Relaxed point defects in RbGaGe4Se10 (P-1)

Each is one defect in a periodic cell, named by the atoms that it adds and removes. Nearby atoms may have rearranged, and its site needn't be the most stable one. Unless it was free, the lattice is the bulk crystal's, which may come from another functional.

Ge in place of one Ga atom (Ga7Ge33Rb8Se80, charge +1), relaxed in r2SCAN+rVV10:
128
Lattice="-9.7199 -0.3923 -12.8431 10.2644 -0.4903 -13.2045 -9.8945 -15.0123 -0.4029" pbc="T T T"
Ge -8.518 -14.58 -26.323
Se -5.351 -7.361 -24.19
Rb -1.884 -6.756 -23.707
Ga -7.034 -13.776 -23.161
Se -7.619 -15.654 -21.798
Se -6.551 -11.844 -21.829
Se -7.674 -8.143 -21.507
Se -2.073 -10.033 -21.302
Se -2.138 -2.532 -20.999
Se -10.169 -13.292 -20.708
Se -3.949 -6.687 -20.582
Se -0.251 -5.861 -20.553
Ge -5.979 -15.175 -20.177
Ge -8.025 -12.412 -20.077
Ge -6.059 -7.65 -19.878
Ge 1.908 -4.968 -19.944
Ge -3.089 -8.677 -19.642
Ge -10.998 -11.394 -19.527
Ge -1.06 -3.931 -19.399
Ge -3.087 -1.153 -19.308
Se -8.851 -10.517 -18.888
Se -5.15 -9.634 -18.895
Se 1.088 -3.058 -18.776
Se 4.809 -2.137 -18.791
Se -5.183 -2.114 -18.596
Se -6.94 -13.813 -18.485
Se -7.006 -6.307 -18.175
Se -2.457 -11.976 -17.951
Se -1.391 -8.215 -17.997
Se -12.472 -11.95 -17.774
Se -1.438 -0.672 -17.698
Se -2.546 -4.468 -17.649
Ge -1.972 -10.061 -16.647
Ga -11.977 -10.017 -16.441
Ga -2.037 -2.533 -16.32
Rb -7.269 -9.531 -15.826
Rb 2.76 -2.08 -15.711
Rb -7.236 -2.017 -15.51
Se -3.727 -9.068 -15.364
Se -0.308 -10.904 -15.154
Se 6.196 -1.498 -15.199
Se -3.792 -1.448 -15.016
Se -7.135 -13.597 -14.921
Se -10.315 -10.921 -14.91
Se -0.687 -14.706 -14.807
Se 2.839 -6.072 -14.804
Se -0.353 -3.418 -14.807
Se -17.112 -13.512 -14.717
Se -10.73 -14.641 -14.585
Se -7.152 -6.053 -14.609
Se -0.756 -7.115 -14.511
Se -3.414 -12.781 -14.264
Se -10.751 -7.121 -14.309
Se 6.532 -5.229 -14.153
Se -13.419 -12.658 -14.095
Se -3.477 -5.181 -13.965
Ge -3.735 -10.553 -13.521
Ge -0.501 -9.227 -13.462
Ge 6.193 -2.984 -13.41
Ge -8.81 -14.138 -13.3
Ge -5.567 -12.977 -13.263
Ge -13.729 -10.416 -13.336
Ge -10.48 -9.252 -13.269
Ge 1.171 -6.627 -13.207
Ge -3.81 -2.933 -13.226
Ge -0.553 -1.765 -13.154
Ge -15.531 -12.886 -13.055
Ge 4.415 -5.464 -13.125
Ge -8.837 -6.611 -13.015
Ge -5.592 -5.415 -12.934
Se -5.877 -10.7 -12.561
Se 4.076 -3.226 -12.375
Se -15.843 -10.643 -12.301
Se 1.444 -8.791 -12.216
Se -5.931 -3.17 -12.203
Se -8.56 -8.745 -11.981
Se -2.173 -9.839 -11.887
Se 1.357 -1.251 -11.852
Se 0.987 -12.518 -11.847
Se -8.963 -12.461 -11.664
Se -12.156 -9.802 -11.665
Se 7.772 -2.367 -11.747
Se -8.625 -1.201 -11.669
Se -2.233 -2.32 -11.557
Se 0.943 -4.998 -11.539
Se -5.529 -14.418 -11.441
Se -9.026 -4.948 -11.371
Se -15.553 -14.376 -11.267
Se -5.6 -6.905 -11.146
Rb -2.068 -13.945 -10.902
Rb -12.098 -13.829 -10.784
Rb -2.197 -6.278 -10.621
Ga -7.3 -13.362 -10.136
Ga 2.637 -5.869 -10.024
Ga -7.365 -5.843 -9.837
Se -6.809 -11.421 -8.801
Se -7.925 -15.204 -8.746
Se 3.163 -3.965 -8.663
Se -7.949 -7.716 -8.471
Se -6.901 -3.904 -8.5
Se -2.356 -9.59 -8.274
Se -2.402 -2.043 -7.973
Se -4.162 -13.804 -7.862
Se -14.143 -13.712 -7.667
Se -10.42 -12.862 -7.672
Se -4.215 -6.254 -7.555
Se -0.498 -5.352 -7.575
Ge -6.248 -14.765 -7.142
Ge -8.255 -11.996 -7.039
Ge -6.3 -7.238 -6.858
Ge 1.645 -4.49 -6.928
Ge -3.307 -8.224 -6.577
Ge -11.205 -10.938 -6.541
Ge -1.323 -3.455 -6.384
Ge -3.363 -0.679 -6.281
Se -9.087 -10.084 -5.854
Se -5.394 -9.201 -5.866
Se 0.831 -2.592 -5.743
Se -7.182 -13.382 -5.441
Se -7.256 -5.878 -5.157
Se -1.662 -7.75 -4.96
Se -1.72 -0.205 -4.661
Se -2.807 -4.01 -4.639
Ga -2.306 -2.083 -3.297
Rb -7.385 -9.092 -2.788
Se -3.992 -8.527 -2.275
Se -0.63 -2.988 -1.783
Ge -0.808 -1.328 -0.137

One Rb vacancy (Ga8Ge32Rb7Se80, charge -1), relaxed in r2SCAN+rVV10:
127
Lattice="-9.7199 -0.3923 -12.8431 10.2644 -0.4903 -13.2045 -9.8945 -15.0123 -0.4029" pbc="T T T"
Ge -8.534 -14.57 -26.305
Se -8.724 -12.914 -24.656
Se -5.327 -7.35 -24.16
Rb -1.86 -6.826 -23.69
Ga -7.045 -13.795 -23.13
Se -7.624 -15.692 -21.792
Se -6.553 -11.865 -21.794
Se -7.671 -8.148 -21.463
Se -2.082 -10.033 -21.29
Se -2.138 -2.507 -20.989
Se -10.174 -13.287 -20.705
Se -3.945 -6.698 -20.587
Se -0.232 -5.81 -20.598
Ge -5.996 -15.203 -20.163
Ge -8.035 -12.411 -20.033
Ge 1.918 -4.948 -19.954
Ge -6.03 -7.666 -19.831
Ge -3.056 -8.672 -19.593
Ge -10.979 -11.388 -19.503
Ge -1.055 -3.919 -19.403
Ge -3.094 -1.135 -19.298
Se -8.853 -10.559 -18.796
Se -5.118 -9.603 -18.819
Se 1.094 -3.055 -18.757
Se 4.806 -2.155 -18.766
Se -5.184 -2.104 -18.588
Se -6.94 -13.846 -18.469
Se -7.01 -6.274 -18.177
Se -1.38 -8.207 -17.998
Se -2.481 -11.99 -17.944
Se -12.488 -11.938 -17.772
Se -2.532 -4.475 -17.652
Se -1.45 -0.665 -17.679
Ga -2.025 -10.044 -16.597
Ga -11.938 -10.029 -16.412
Ga -2.042 -2.541 -16.316
Rb 2.748 -2.052 -15.684
Rb -7.239 -2.047 -15.502
Se -3.807 -8.995 -15.339
Se 6.192 -1.51 -15.19
Se -0.315 -10.942 -15.104
Se -3.803 -1.472 -15.006
Se -7.135 -13.601 -14.881
Se -10.22 -10.884 -14.943
Se -0.73 -14.678 -14.757
Se 2.813 -6.104 -14.772
Se -0.361 -3.425 -14.796
Se -17.115 -13.526 -14.698
Se -10.717 -14.648 -14.576
Se -7.154 -6.106 -14.596
Se -0.787 -7.165 -14.478
Se -3.447 -12.715 -14.253
Se -10.775 -7.107 -14.255
Se -13.413 -12.678 -14.067
Se 6.505 -5.242 -14.14
Se -3.485 -5.198 -13.956
Ge -3.815 -10.459 -13.547
Ge -0.524 -9.303 -13.444
Ge 6.179 -2.997 -13.4
Ge -8.793 -14.153 -13.286
Ge -13.729 -10.426 -13.327
Ge -10.447 -9.262 -13.283
Ge -5.568 -12.931 -13.231
Ge 1.126 -6.67 -13.176
Ge -3.815 -2.958 -13.213
Ge 4.387 -5.474 -13.108
Ge -0.556 -1.768 -13.145
Ge -15.532 -12.894 -13.037
Ge -8.832 -6.638 -12.998
Ge -5.617 -5.431 -12.943
Se -5.904 -10.704 -12.477
Se 4.058 -3.223 -12.376
Se -15.856 -10.648 -12.3
Se -5.933 -3.177 -12.191
Se 1.393 -8.802 -12.143
Se -2.216 -9.856 -11.87
Se -8.61 -8.737 -11.896
Se 1.345 -1.276 -11.832
Se -12.145 -9.822 -11.678
Se 7.757 -2.368 -11.738
Se -8.633 -1.209 -11.675
Se -9.004 -12.498 -11.636
Se -2.239 -2.328 -11.551
Se 0.952 -5.011 -11.527
Se -5.563 -14.441 -11.446
Se -9.024 -4.949 -11.363
Se -15.554 -14.378 -11.245
Se -5.586 -6.889 -11.127
Rb -2.139 -13.84 -10.95
Rb -12.11 -13.824 -10.756
Rb -2.158 -6.375 -10.645
Ga -7.311 -13.37 -10.131
Ga 2.631 -5.894 -9.997
Ga -7.359 -5.833 -9.835
Se -7.909 -15.236 -8.752
Se -6.82 -11.433 -8.795
Se 3.102 -3.927 -8.705
Se -7.957 -7.703 -8.462
Se -6.867 -3.899 -8.493
Se -2.366 -9.604 -8.256
Se -2.416 -2.06 -7.966
Se -4.17 -13.792 -7.853
Se -14.169 -13.742 -7.673
Se -10.452 -12.838 -7.68
Se -4.214 -6.279 -7.559
Se -0.502 -5.359 -7.58
Ge -6.261 -14.76 -7.144
Ge -8.299 -11.981 -7.042
Ge -6.306 -7.238 -6.851
Ge 1.654 -4.494 -6.93
Ge -3.312 -8.242 -6.554
Ge -11.27 -10.94 -6.485
Ge -1.321 -3.47 -6.384
Ge -3.373 -0.692 -6.276
Se -9.112 -10.088 -5.845
Se -5.414 -9.201 -5.848
Se 0.821 -2.596 -5.742
Se -7.215 -13.392 -5.451
Se -7.262 -5.863 -5.16
Se -1.667 -7.758 -4.953
Se -1.73 -0.212 -4.659
Se -2.801 -4.028 -4.633
Ga -2.315 -2.091 -3.299
Rb -7.458 -9.113 -2.764
Se -4.012 -8.565 -2.286
Se -0.639 -2.977 -1.776
Ge -0.825 -1.317 -0.13

Ga in place of one Ge atom (Ga9Ge31Rb8Se80, charge -1), relaxed in r2SCAN+rVV10:
128
Lattice="-9.7199 -0.3923 -12.8431 10.2644 -0.4903 -13.2045 -9.8945 -15.0123 -0.4029" pbc="T T T"
Ge -8.537 -14.571 -26.316
Se -8.709 -12.911 -24.67
Se -5.326 -7.33 -24.153
Rb -1.899 -6.791 -23.663
Ga -7.045 -13.802 -23.147
Se -7.637 -15.675 -21.781
Se -6.551 -11.868 -21.811
Se -7.693 -8.149 -21.48
Se -2.099 -10.036 -21.279
Se -2.134 -2.503 -20.994
Se -10.18 -13.28 -20.72
Se -3.959 -6.708 -20.581
Se -0.236 -5.8 -20.6
Ge -5.99 -15.197 -20.169
Ge -8.032 -12.425 -20.06
Ge 1.911 -4.939 -19.952
Ge -6.044 -7.679 -19.864
Ge -3.038 -8.664 -19.575
Ge -10.994 -11.396 -19.505
Ge -1.062 -3.911 -19.402
Ge -3.098 -1.129 -19.312
Se -5.133 -9.634 -18.867
Se -8.845 -10.54 -18.847
Se 1.09 -3.049 -18.755
Se 4.802 -2.148 -18.766
Se -5.187 -2.095 -18.596
Se -6.944 -13.833 -18.475
Se -7.012 -6.301 -18.184
Se -1.358 -8.207 -18.007
Se -2.495 -11.956 -17.909
Se -12.474 -11.95 -17.753
Se -1.458 -0.657 -17.687
Se -2.536 -4.47 -17.65
Ga -2.044 -10 -16.546
Ga -11.979 -10.011 -16.424
Ga -2.058 -2.528 -16.32
Rb -7.073 -9.691 -15.686
Rb 2.731 -2.03 -15.666
Rb -7.254 -2.016 -15.51
Se -3.732 -8.896 -15.256
Se 6.182 -1.519 -15.194
Se -0.294 -10.921 -15.104
Se -3.826 -1.467 -15.013
Se -7.17 -13.552 -14.869
Se -10.303 -10.893 -14.906
Se 2.798 -6.086 -14.776
Se -0.383 -3.418 -14.799
Se -0.745 -14.658 -14.749
Se -17.115 -13.533 -14.71
Se -10.748 -14.646 -14.584
Se -7.186 -6.063 -14.597
Se -0.828 -7.187 -14.405
Se -3.506 -12.739 -14.342
Se -10.783 -7.102 -14.281
Se -13.42 -12.672 -14.069
Se 6.5 -5.245 -14.132
Se -3.486 -5.195 -13.963
Ga -3.758 -10.467 -13.495
Ge -0.52 -9.341 -13.382
Ge 6.171 -2.996 -13.398
Ge -8.831 -14.124 -13.288
Ge -13.752 -10.427 -13.326
Ge -10.495 -9.239 -13.257
Ge -5.542 -12.909 -13.229
Ge 1.117 -6.679 -13.177
Ge -3.817 -2.953 -13.219
Ge 4.374 -5.47 -13.115
Ge -0.567 -1.759 -13.149
Ge -15.542 -12.904 -13.046
Ge -8.863 -6.605 -12.992
Ge -5.604 -5.431 -12.94
Se -5.886 -10.738 -12.405
Se 4.049 -3.223 -12.375
Se -15.874 -10.659 -12.309
Se 1.449 -8.795 -12.154
Se -5.943 -3.183 -12.205
Se -8.578 -8.739 -11.971
Se 1.354 -1.26 -11.87
Se -2.137 -9.936 -11.791
Se -12.18 -9.801 -11.66
Se 7.741 -2.348 -11.736
Se -8.639 -1.209 -11.684
Se -9.074 -12.513 -11.608
Se -2.249 -2.323 -11.553
Se -5.606 -14.465 -11.469
Se 0.94 -5.009 -11.532
Se -15.55 -14.386 -11.252
Se -9.053 -4.942 -11.346
Rb -2.219 -13.659 -11.068
Se -5.615 -6.904 -11.139
Rb -12.127 -13.845 -10.739
Rb -2.126 -6.521 -10.678
Ga -7.319 -13.368 -10.15
Ga 2.614 -5.887 -10.011
Ga -7.368 -5.829 -9.833
Se -7.919 -15.227 -8.753
Se -6.841 -11.43 -8.804
Se 3.105 -3.943 -8.684
Se -7.956 -7.704 -8.465
Se -6.872 -3.895 -8.496
Se -2.362 -9.595 -8.245
Se -2.422 -2.061 -7.965
Se -4.172 -13.789 -7.872
Se -14.164 -13.738 -7.673
Se -10.474 -12.829 -7.661
Se -4.218 -6.272 -7.57
Se -0.518 -5.364 -7.584
Ge -6.265 -14.751 -7.156
Ge -8.31 -11.981 -7.045
Ge 1.634 -4.505 -6.932
Ge -6.309 -7.23 -6.85
Ge -3.32 -8.23 -6.557
Ge -11.284 -10.931 -6.456
Ge -1.336 -3.476 -6.383
Ge -3.371 -0.69 -6.273
Se -9.115 -10.083 -5.846
Se -5.414 -9.191 -5.844
Se 0.81 -2.609 -5.739
Se -7.216 -13.391 -5.456
Se -7.264 -5.855 -5.161
Se -1.673 -7.745 -4.946
Se -1.733 -0.218 -4.652
Se -2.813 -4.033 -4.632
Ga -2.33 -2.096 -3.294
Rb -7.486 -9.097 -2.762
Se -4.027 -8.551 -2.277
Se -0.645 -2.966 -1.771
Ge -0.844 -1.298 -0.129
